Relaxed structures from a DFT study of Cr on Al's site at the 1/2⟨110⟩ edge dislocation in Al (Fm-3m)

They can include metastable forms and reference structures, such as a clean host or a free molecule. Learned potentials proposed many of the starting structures, and made any amorphous part.

The defect in the dipole's cell (Al743Cr, net moment 1.2 μB), relaxed in PBEsol with the first 502 atoms held:
744
Lattice="44.2214 0 0 0.0733 27.8419 2.4589 0 0 9.8355" pbc="T T T"
Al 5.705 1.381 0.748
Al 17.616 1.38 0.744
Al 8.663 1.494 0.717
Al 11.652 1.538 0.703
Al 14.649 1.497 0.713
Al 26.454 0.918 0.82
Al 23.516 1.069 0.798
Al 2.763 1.239 0.775
Al 20.571 1.227 0.774
Al 23.913 7.932 0.781
Al 21.132 8.079 0.795
Al 18.395 8.247 0.841
Al 4.997 8.258 0.827
Al 7.69 8.405 0.917
Al 15.707 8.394 0.939
Al 10.361 8.413 1.019
Al 13.035 8.398 1.031
Al 7.086 3.719 1.524
Al 16.238 3.718 1.517
Al 10.112 3.793 1.476
Al 13.195 3.79 1.47
Al 25.085 3.265 1.61
Al 22.164 3.411 1.589
Al 4.118 3.578 1.564
Al 19.221 3.568 1.561
Al 25.406 10.202 1.598
Al 22.637 10.352 1.61
Al 3.505 10.539 1.625
Al 19.889 10.521 1.634
Al 28.343 17.11 1.567
Al 25.61 17.272 1.602
Al 22.864 17.443 1.628
Al 0.529 17.454 1.637
Al 3.306 17.599 1.646
Al 20.097 17.596 1.641
Al 6.101 17.719 1.649
Al 17.312 17.719 1.646
Al 8.904 17.8 1.65
Al 11.71 17.828 1.65
Al 14.514 17.8 1.649
Al 6.241 10.697 1.658
Al 17.155 10.689 1.668
Al 8.977 10.79 1.696
Al 11.7 10.8 1.716
Al 14.421 10.78 1.704
Al 11.655 6.036 2.095
Al 8.524 6.027 2.199
Al 14.783 6.018 2.173
Al 32.456 19.421 2.204
Al 35.13 19.397 2.23
Al 5.454 5.922 2.335
Al 17.883 5.912 2.322
Al 29.784 19.413 2.287
Al 37.802 19.424 2.337
Al 23.745 5.62 2.411
Al 20.845 5.761 2.386
Al 24.095 12.63 2.425
Al 21.346 12.799 2.448
Al 27.1 19.546 2.389
Al 40.5 19.578 2.42
Al 24.37 19.717 2.442
Al 1.468 26.739 2.443
Al 22.008 26.727 2.445
Al 4.394 26.88 2.424
Al 19.069 26.879 2.423
Al 7.321 27.003 2.404
Al 16.133 27.007 2.401
Al 4.802 12.976 2.467
Al 18.598 12.964 2.473
Al 7.563 13.094 2.491
Al 10.326 13.146 2.512
Al 13.083 13.143 2.515
Al 15.841 13.085 2.497
Al 43.249 19.729 2.456
Al 1.818 19.867 2.466
Al 21.592 19.866 2.459
Al 4.633 19.992 2.464
Al 18.784 19.995 2.46
Al 7.463 20.091 2.46
Al 10.297 20.148 2.455
Al 13.13 20.15 2.454
Al 15.961 20.096 2.456
Al 27.911 26.417 2.5
Al 24.955 26.569 2.469
Al 22.045 1.147 3.245
Al 4.233 1.311 3.221
Al 19.095 1.305 3.219
Al 7.181 1.444 3.191
Al 16.135 1.446 3.186
Al 10.153 1.526 3.166
Al 13.155 1.528 3.164
Al 22.517 8.003 3.244
Al 25.527 14.91 3.235
Al 24.986 0.992 3.268
Al 19.757 8.16 3.271
Al 6.349 8.34 3.325
Al 17.047 8.333 3.343
Al 22.78 15.08 3.26
Al 20.027 15.244 3.281
Al 3.373 15.255 3.282
Al 6.145 15.385 3.292
Al 17.263 15.379 3.293
Al 8.927 15.467 3.3
Al 11.709 15.494 3.305
Al 14.488 15.464 3.302
Al 26.151 21.96 3.344
Al 41.551 21.98 3.324
Al 0.233 22.114 3.297
Al 23.22 22.108 3.301
Al 3.112 22.243 3.283
Al 20.329 22.245 3.282
Al 5.983 22.359 3.272
Al 8.851 22.444 3.263
Al 14.583 22.448 3.261
Al 17.453 22.364 3.269
Al 11.717 22.477 3.258
Al 9.027 8.428 3.433
Al 38.572 21.845 3.403
Al 11.697 8.394 3.499
Al 14.37 8.41 3.452
Al 29.195 21.825 3.464
Al 32.335 21.783 3.596
Al 35.453 21.777 3.557
Al 11.652 3.796 3.923
Al 20.697 3.488 4.035
Al 17.735 3.647 4
Al 5.596 3.651 4.005
Al 8.59 3.769 3.958
Al 14.726 3.768 3.95
Al 29.711 17.058 4.007
Al 26.977 17.185 4.044
Al 23.627 3.337 4.059
Al 24.019 10.274 4.062
Al 21.261 10.434 4.079
Al 4.874 10.62 4.099
Al 18.521 10.609 4.109
Al 15.787 10.747 4.146
Al 7.609 10.757 4.136
Al 24.239 17.359 4.075
Al 43.371 17.377 4.088
Al 1.915 17.529 4.102
Al 21.483 17.522 4.095
Al 4.702 17.663 4.107
Al 18.706 17.662 4.103
Al 7.502 17.765 4.108
Al 10.307 17.821 4.109
Al 13.113 17.821 4.108
Al 15.914 17.766 4.107
Al 39.931 24.183 4.148
Al 24.828 24.307 4.126
Al 42.873 24.327 4.119
Al 1.567 24.467 4.101
Al 21.895 24.46 4.102
Al 4.472 24.598 4.084
Al 18.979 24.6 4.082
Al 7.372 24.71 4.068
Al 16.072 24.715 4.065
Al 10.271 24.779 4.057
Al 13.17 24.782 4.056
Al 10.341 10.801 4.169
Al 13.059 10.794 4.173
Al 30.812 24.04 4.214
Al 33.891 24.019 4.233
Al 27.795 24.149 4.164
Al 36.945 24.056 4.194
Al 10.096 6.039 4.586
Al 13.213 6.032 4.57
Al 6.968 5.985 4.738
Al 16.353 5.978 4.715
Al 31.12 19.407 4.694
Al 33.794 19.418 4.661
Al 36.464 19.389 4.739
Al 19.376 5.836 4.822
Al 3.973 5.853 4.828
Al 28.445 19.463 4.802
Al 39.144 19.496 4.844
Al 11.724 27.094 4.846
Al 25.187 5.554 4.878
Al 22.299 5.689 4.859
Al 25.473 12.552 4.875
Al 22.72 12.714 4.894
Al 3.424 12.899 4.914
Al 19.973 12.884 4.919
Al 6.181 13.042 4.938
Al 17.221 13.032 4.944
Al 25.742 19.634 4.881
Al 41.868 19.656 4.902
Al 0.419 19.799 4.922
Al 22.986 19.793 4.912
Al 3.223 19.931 4.925
Al 20.191 19.933 4.919
Al 6.047 20.046 4.921
Al 17.374 20.05 4.917
Al 8.88 20.126 4.916
Al 14.546 20.129 4.914
Al 11.713 20.156 4.913
Al 26.432 26.49 4.943
Al 23.481 26.648 4.915
Al 44.226 26.667 4.911
Al 2.931 26.811 4.892
Al 20.538 26.804 4.893
Al 5.857 26.946 4.872
Al 17.601 26.947 4.871
Al 8.787 27.05 4.854
Al 14.664 27.054 4.852
Al 8.945 13.128 4.961
Al 14.462 13.121 4.967
Al 11.705 13.151 4.976
Al 29.393 26.355 4.975
Al 8.663 1.494 5.635
Al 11.652 1.538 5.621
Al 14.649 1.497 5.631
Al 26.454 0.919 5.738
Al 23.516 1.069 5.716
Al 2.763 1.239 5.692
Al 20.571 1.227 5.692
Al 5.705 1.381 5.666
Al 17.616 1.38 5.662
Al 23.913 7.932 5.698
Al 21.132 8.079 5.712
Al 4.997 8.258 5.745
Al 26.903 14.833 5.681
Al 24.154 14.994 5.707
Al 1.99 15.178 5.734
Al 21.405 15.164 5.73
Al 4.758 15.325 5.746
Al 18.647 15.317 5.747
Al 1.674 22.179 5.749
Al 21.772 22.178 5.749
Al 4.548 22.304 5.736
Al 18.89 22.308 5.734
Al 7.418 22.407 5.726
Al 16.018 22.412 5.723
Al 10.284 22.468 5.719
Al 13.15 22.47 5.718
Al 18.395 8.247 5.759
Al 7.69 8.405 5.835
Al 7.536 15.433 5.756
Al 15.876 15.428 5.757
Al 10.318 15.488 5.762
Al 13.099 15.486 5.763
Al 27.652 21.885 5.85
Al 40.076 21.911 5.812
Al 24.678 22.036 5.776
Al 43.008 22.048 5.767
Al 10.361 8.413 5.937
Al 13.035 8.397 5.948
Al 15.707 8.394 5.856
Al 37.025 21.797 5.938
Al 30.769 21.792 6.005
Al 33.892 21.778 6.059
Al 7.086 3.719 6.442
Al 16.238 3.718 6.435
Al 10.112 3.792 6.393
Al 13.195 3.789 6.388
Al 25.085 3.265 6.528
Al 22.164 3.411 6.507
Al 4.118 3.578 6.481
Al 19.221 3.568 6.479
Al 25.406 10.202 6.516
Al 22.637 10.352 6.528
Al 3.505 10.539 6.543
Al 28.343 17.11 6.485
Al 25.61 17.272 6.52
Al 22.864 17.443 6.545
Al 20.435 24.532 6.55
Al 5.922 24.658 6.534
Al 17.525 24.662 6.532
Al 8.822 24.752 6.52
Al 11.72 24.79 6.514
Al 14.621 24.756 6.518
Al 19.889 10.521 6.552
Al 6.241 10.697 6.576
Al 17.155 10.689 6.586
Al 8.977 10.79 6.614
Al 11.7 10.8 6.634
Al 14.421 10.78 6.622
Al 0.529 17.454 6.555
Al 3.306 17.599 6.564
Al 20.097 17.596 6.559
Al 6.101 17.719 6.567
Al 17.312 17.719 6.564
Al 8.904 17.8 6.567
Al 11.71 17.828 6.567
Al 14.514 17.8 6.566
Al 29.296 24.082 6.648
Al 38.444 24.113 6.628
Al 26.307 24.227 6.601
Al 41.407 24.255 6.591
Al 0.112 24.398 6.568
Al 23.359 24.385 6.572
Al 3.02 24.534 6.551
Al 32.348 24.023 6.691
Al 35.428 24.026 6.677
Al 11.655 6.036 7.013
Al 8.525 6.027 7.116
Al 14.782 6.018 7.09
Al 32.456 19.421 7.122
Al 35.13 19.397 7.148
Al 17.883 5.912 7.24
Al 29.784 19.413 7.205
Al 23.745 5.62 7.328
Al 20.845 5.761 7.304
Al 5.454 5.922 7.253
Al 24.095 12.63 7.343
Al 37.801 19.424 7.254
Al 27.1 19.546 7.307
Al 40.499 19.578 7.338
Al 4.394 26.88 7.342
Al 19.069 26.879 7.341
Al 7.321 27.003 7.321
Al 16.133 27.007 7.319
Al 10.255 27.081 7.307
Al 13.195 27.084 7.307
Al 21.346 12.799 7.365
Al 4.802 12.976 7.385
Al 18.598 12.964 7.391
Al 7.563 13.094 7.408
Al 10.326 13.146 7.43
Al 13.083 13.143 7.433
Al 15.841 13.085 7.415
Al 24.37 19.717 7.36
Al 43.249 19.729 7.374
Al 1.818 19.867 7.383
Al 21.592 19.866 7.376
Al 4.633 19.992 7.382
Al 18.784 19.995 7.377
Al 7.463 20.091 7.377
Al 10.297 20.148 7.373
Al 13.13 20.15 7.372
Al 15.961 20.096 7.374
Al 27.911 26.417 7.418
Al 24.955 26.569 7.387
Al 1.468 26.739 7.361
Al 22.008 26.727 7.363
Al 4.233 1.311 8.139
Al 19.095 1.305 8.136
Al 7.181 1.444 8.108
Al 16.135 1.446 8.104
Al 10.153 1.526 8.083
Al 13.154 1.528 8.081
Al 24.986 0.992 8.185
Al 22.045 1.147 8.163
Al 22.518 8.003 8.161
Al 19.757 8.159 8.188
Al 6.349 8.34 8.242
Al 25.527 14.91 8.153
Al 22.78 15.08 8.178
Al 20.027 15.244 8.198
Al 3.373 15.255 8.199
Al 6.145 15.385 8.21
Al 17.263 15.379 8.211
Al 8.927 15.467 8.218
Al 11.709 15.494 8.223
Al 14.488 15.464 8.22
Al 41.551 21.98 8.242
Al 0.233 22.114 8.215
Al 23.22 22.108 8.219
Al 3.112 22.243 8.201
Al 20.329 22.245 8.2
Al 5.983 22.359 8.19
Al 8.851 22.444 8.18
Al 14.583 22.448 8.178
Al 17.453 22.364 8.187
Al 11.717 22.477 8.176
Al 17.047 8.334 8.26
Al 38.571 21.845 8.321
Al 26.151 21.96 8.262
Al 9.026 8.428 8.35
Al 11.697 8.394 8.416
Al 14.37 8.41 8.369
Al 29.195 21.825 8.382
Al 32.335 21.783 8.514
Al 35.454 21.777 8.475
Al 11.652 3.796 8.841
Al 17.735 3.647 8.917
Al 5.597 3.651 8.922
Al 8.59 3.769 8.875
Al 14.726 3.768 8.867
Al 29.711 17.058 8.924
Al 23.627 3.337 8.976
Al 20.697 3.488 8.953
Al 24.019 10.274 8.979
Al 21.261 10.434 8.996
Al 4.874 10.62 9.017
Al 18.522 10.609 9.026
Al 26.977 17.185 8.961
Al 24.239 17.359 8.993
Al 43.371 17.377 9.005
Al 1.915 17.529 9.019
Al 21.483 17.522 9.012
Al 4.702 17.663 9.024
Al 18.706 17.662 9.021
Al 7.502 17.765 9.025
Al 10.307 17.821 9.026
Al 13.113 17.821 9.025
Al 15.914 17.766 9.024
Al 24.828 24.307 9.044
Al 42.874 24.327 9.037
Al 1.567 24.467 9.018
Al 21.895 24.46 9.019
Al 4.472 24.598 9.001
Al 18.979 24.6 8.999
Al 7.372 24.71 8.985
Al 16.072 24.715 8.983
Al 10.271 24.779 8.975
Al 13.17 24.782 8.974
Al 15.787 10.747 9.063
Al 7.609 10.757 9.053
Al 10.341 10.801 9.086
Al 13.059 10.794 9.09
Al 30.812 24.04 9.132
Al 27.795 24.149 9.081
Al 36.945 24.057 9.111
Al 39.931 24.182 9.066
Al 33.891 24.019 9.151
Al 10.095 6.039 9.503
Al 13.213 6.032 9.488
Al 16.352 5.978 9.631
Al 31.12 19.407 9.612
Al 33.794 19.418 9.578
Al 19.376 5.836 9.739
Al 3.973 5.853 9.745
Al 6.968 5.985 9.654
Al 36.464 19.389 9.656
Al 28.445 19.463 9.719
Al 25.187 5.554 9.795
Al 22.299 5.689 9.777
Al 25.473 12.552 9.792
Al 22.72 12.714 9.812
Al 3.424 12.899 9.832
Al 19.973 12.884 9.837
Al 39.145 19.496 9.761
Al 25.742 19.634 9.798
Al 41.868 19.656 9.819
Al 0.419 19.799 9.839
Al 22.986 19.793 9.829
Al 3.223 19.932 9.842
Al 20.191 19.933 9.836
Al 6.047 20.046 9.838
Al 17.374 20.05 9.834
Al 8.88 20.126 9.833
Al 14.546 20.129 9.831
Al 11.713 20.156 9.83
Al 23.481 26.648 9.833
Al 44.226 26.667 9.828
Al 2.931 26.811 9.81
Al 20.538 26.804 9.81
Al 5.857 26.946 9.79
Al 17.601 26.948 9.788
Al 8.787 27.05 9.771
Al 11.724 27.094 9.764
Al 14.664 27.054 9.77
Al 6.181 13.042 9.855
Al 17.221 13.032 9.861
Al 8.945 13.128 9.878
Al 14.462 13.122 9.884
Al 11.705 13.151 9.893
Al 29.393 26.355 9.893
Al 26.432 26.49 9.86
Al 26.903 14.833 10.599
Al 24.154 14.994 10.624
Al 21.405 15.164 10.648
Al 7.418 22.407 10.643
Al 16.018 22.412 10.64
Al 10.284 22.468 10.636
Al 13.15 22.47 10.635
Al 1.99 15.178 10.651
Al 4.758 15.325 10.664
Al 18.647 15.317 10.664
Al 7.536 15.433 10.673
Al 15.876 15.428 10.674
Al 10.318 15.488 10.68
Al 13.099 15.486 10.681
Al 40.076 21.911 10.729
Al 24.677 22.036 10.693
Al 43.008 22.048 10.684
Al 1.674 22.179 10.666
Al 21.772 22.178 10.667
Al 4.548 22.304 10.654
Al 18.89 22.308 10.651
Al 27.652 21.885 10.767
Al 30.769 21.792 10.922
Al 37.025 21.797 10.855
Al 33.892 21.778 10.976
Al 17.525 24.662 11.449
Al 8.822 24.751 11.437
Al 11.72 24.79 11.431
Al 14.621 24.756 11.435
Al 38.444 24.113 11.545
Al 26.307 24.227 11.519
Al 41.407 24.255 11.508
Al 0.112 24.398 11.485
Al 23.359 24.385 11.489
Al 3.02 24.534 11.468
Al 20.435 24.532 11.468
Al 5.922 24.658 11.452
Al 32.348 24.023 11.608
Al 35.428 24.026 11.594
Al 29.296 24.082 11.565
Al 10.255 27.081 12.225
Al 13.195 27.084 12.224
Al 29.397 0.799 0.841
Al 35.273 0.752 0.85
Al 38.194 0.838 0.835
Al 41.119 0.961 0.817
Al 44.049 1.098 0.795
Al 29.562 7.707 0.783
Al 32.417 7.675 0.797
Al 26.731 7.804 0.782
Al 40.84 7.845 0.784
Al 43.676 7.963 0.773
Al 2.248 8.104 0.787
Al 32.337 0.737 0.855
Al 35.259 7.67 0.859
Al 38.004 7.727 0.851
Al 31.078 17.03 1.534
Al 33.796 17.015 1.525
Al 33.806 3.043 1.648
Al 27.996 3.14 1.628
Al 30.906 3.061 1.639
Al 36.695 3.117 1.635
Al 39.586 3.189 1.627
Al 42.492 3.306 1.603
Al 1.186 3.436 1.588
Al 36.603 9.946 1.643
Al 30.99 10.011 1.586
Al 33.775 10.002 1.581
Al 28.197 10.079 1.595
Al 39.425 10.122 1.583
Al 42.199 10.235 1.591
Al 0.748 10.376 1.605
Al 36.522 17.03 1.551
Al 39.257 17.136 1.587
Al 41.995 17.297 1.619
Al 29.506 5.395 2.433
Al 26.63 5.493 2.426
Al 40.934 5.54 2.431
Al 43.834 5.653 2.405
Al 2.508 5.785 2.388
Al 32.401 12.328 2.394
Al 35.19 12.29 2.397
Al 29.628 12.374 2.401
Al 37.965 12.351 2.406
Al 26.856 12.48 2.41
Al 40.746 12.508 2.414
Al 43.508 12.653 2.428
Al 2.046 12.818 2.445
Al 32.399 5.36 2.45
Al 35.279 5.428 2.462
Al 38.046 5.49 2.456
Al 30.883 26.311 2.529
Al 33.882 26.283 2.538
Al 36.864 26.335 2.521
Al 39.816 26.455 2.491
Al 42.757 26.596 2.463
Al 1.296 1.167 3.244
Al 30.982 7.679 3.244
Al 33.885 7.663 3.245
Cr 36.631 7.697 3.247
Al 28.146 7.752 3.242
Al 39.375 7.775 3.237
Al 25.319 7.866 3.239
Al 42.266 7.899 3.233
Al 0.855 8.033 3.237
Al 31.042 14.686 3.191
Al 33.802 14.655 3.184
Al 36.558 14.662 3.202
Al 28.281 14.767 3.211
Al 39.316 14.781 3.223
Al 42.075 14.934 3.248
Al 33.809 0.733 3.31
Al 30.862 0.753 3.303
Al 36.734 0.808 3.3
Al 27.924 0.853 3.29
Al 39.655 0.896 3.282
Al 42.589 1.023 3.26
Al 3.629 8.179 3.26
Al 0.611 15.098 3.267
Al 2.648 3.507 4.035
Al 35.24 9.927 4.03
Al 32.424 9.977 4.039
Al 37.964 9.986 4.03
Al 40.772 10.15 4.042
Al 32.44 17.013 3.985
Al 35.159 17.011 3.992
Al 37.887 17.067 4.027
Al 32.345 3.03 4.101
Al 29.452 3.091 4.093
Al 35.253 3.083 4.098
Al 26.542 3.2 4.079
Al 38.142 3.158 4.089
Al 41.054 3.23 4.071
Al 43.948 3.367 4.055
Al 29.601 10.038 4.052
Al 26.802 10.137 4.054
Al 43.578 10.301 4.059
Al 2.126 10.457 4.072
Al 40.623 17.21 4.064
Al 36.665 5.456 4.845
Al 33.802 12.308 4.849
Al 33.774 5.328 4.908
Al 28.067 5.442 4.891
Al 30.931 5.36 4.902
Al 39.559 5.457 4.894
Al 42.405 5.586 4.878
Al 1.058 5.721 4.857
Al 31.021 12.337 4.857
Al 36.579 12.308 4.856
Al 28.241 12.421 4.863
Al 39.354 12.434 4.864
Al 42.125 12.571 4.879
Al 0.668 12.736 4.894
Al 41.288 26.526 4.935
Al 32.381 26.287 4.995
Al 35.381 26.3 4.99
Al 38.339 26.391 4.965
Al 35.257 7.678 5.633
Al 38.005 7.736 5.625
Al 32.423 14.66 5.64
Al 35.18 14.66 5.648
Al 38.197 0.832 5.745
Al 41.125 0.954 5.73
Al 44.053 1.093 5.713
Al 29.563 7.712 5.704
Al 32.415 7.654 5.696
Al 26.73 7.805 5.698
Al 40.842 7.826 5.683
Al 43.676 7.967 5.693
Al 2.247 8.105 5.704
Al 29.663 14.715 5.657
Al 37.936 14.723 5.67
Al 40.695 14.848 5.692
Al 43.451 15.012 5.715
Al 32.333 0.73 5.768
Al 35.272 0.747 5.761
Al 29.393 0.795 5.759
Al 33.798 17.009 6.442
Al 27.995 3.14 6.545
Al 36.696 3.082 6.54
Al 39.601 3.17 6.542
Al 42.502 3.295 6.527
Al 1.187 3.436 6.504
Al 31.015 9.998 6.499
Al 33.828 9.975 6.497
Al 28.2 10.082 6.511
Al 39.375 10.094 6.495
Al 42.176 10.221 6.501
Al 0.746 10.379 6.522
Al 31.078 17.028 6.451
Al 36.521 17.028 6.466
Al 39.256 17.13 6.503
Al 41.994 17.295 6.536
Al 30.896 3.05 6.561
Al 33.797 3.027 6.563
Al 36.603 10.031 6.559
Al 35.232 5.368 7.312
Al 38.096 5.432 7.304
Al 26.626 5.493 7.342
Al 40.971 5.525 7.349
Al 43.838 5.653 7.326
Al 2.512 5.785 7.303
Al 32.409 12.318 7.309
Al 35.187 12.331 7.321
Al 29.629 12.371 7.317
Al 37.968 12.391 7.329
Al 26.856 12.481 7.328
Al 40.742 12.5 7.329
Al 43.51 12.652 7.344
Al 32.364 5.343 7.371
Al 29.502 5.395 7.356
Al 2.047 12.818 7.363
Al 30.882 26.31 7.446
Al 36.864 26.336 7.435
Al 39.818 26.452 7.406
Al 42.758 26.596 7.379
Al 33.882 26.28 7.454
Al 42.275 7.899 8.15
Al 31.043 14.684 8.105
Al 33.799 14.663 8.099
Al 36.557 14.685 8.122
Al 28.282 14.765 8.127
Al 39.318 14.786 8.139
Al 33.802 0.727 8.23
Al 30.865 0.755 8.226
Al 36.736 0.784 8.214
Al 27.926 0.854 8.209
Al 39.661 0.888 8.202
Al 42.586 1.025 8.183
Al 1.294 1.168 8.163
Al 30.975 7.681 8.164
Al 33.811 7.661 8.165
Al 36.631 7.697 8.159
Al 28.139 7.753 8.159
Al 39.45 7.782 8.151
Al 25.319 7.866 8.156
Al 0.861 8.033 8.155
Al 3.629 8.178 8.178
Al 42.074 14.933 8.162
Al 0.609 15.096 8.183
Al 32.439 17.018 8.902
Al 35.158 17.01 8.909
Al 37.889 17.067 8.945
Al 32.354 3.04 9.024
Al 35.249 3.045 9.007
Al 29.45 3.095 9.013
Al 38.145 3.12 8.995
Al 26.542 3.2 8.996
Al 41.04 3.241 8.994
Al 43.95 3.371 8.974
Al 2.648 3.507 8.953
Al 29.596 10.039 8.967
Al 32.393 9.994 8.957
Al 35.202 9.987 9.01
Al 38.002 10.046 9.011
Al 26.799 10.137 8.973
Al 40.803 10.168 8.958
Al 43.584 10.303 8.972
Al 2.13 10.458 8.991
Al 40.624 17.214 8.98
Al 28.068 5.438 9.807
Al 30.957 5.373 9.829
Al 33.834 5.356 9.832
Al 36.663 5.373 9.76
Al 39.494 5.484 9.815
Al 42.379 5.598 9.801
Al 1.058 5.719 9.775
Al 31.012 12.346 9.77
Al 33.793 12.324 9.768
Al 28.238 12.422 9.782
Al 36.577 12.351 9.789
Al 39.359 12.446 9.783
Al 42.132 12.581 9.793
Al 0.67 12.737 9.813
Al 32.378 26.284 9.912
Al 35.378 26.301 9.908
Al 38.343 26.39 9.881
Al 41.29 26.523 9.852
Al 29.661 14.718 10.575
Al 32.421 14.667 10.56
Al 35.178 14.669 10.572
Al 37.937 14.73 10.594
Al 40.697 14.855 10.613
Al 43.453 15.016 10.634
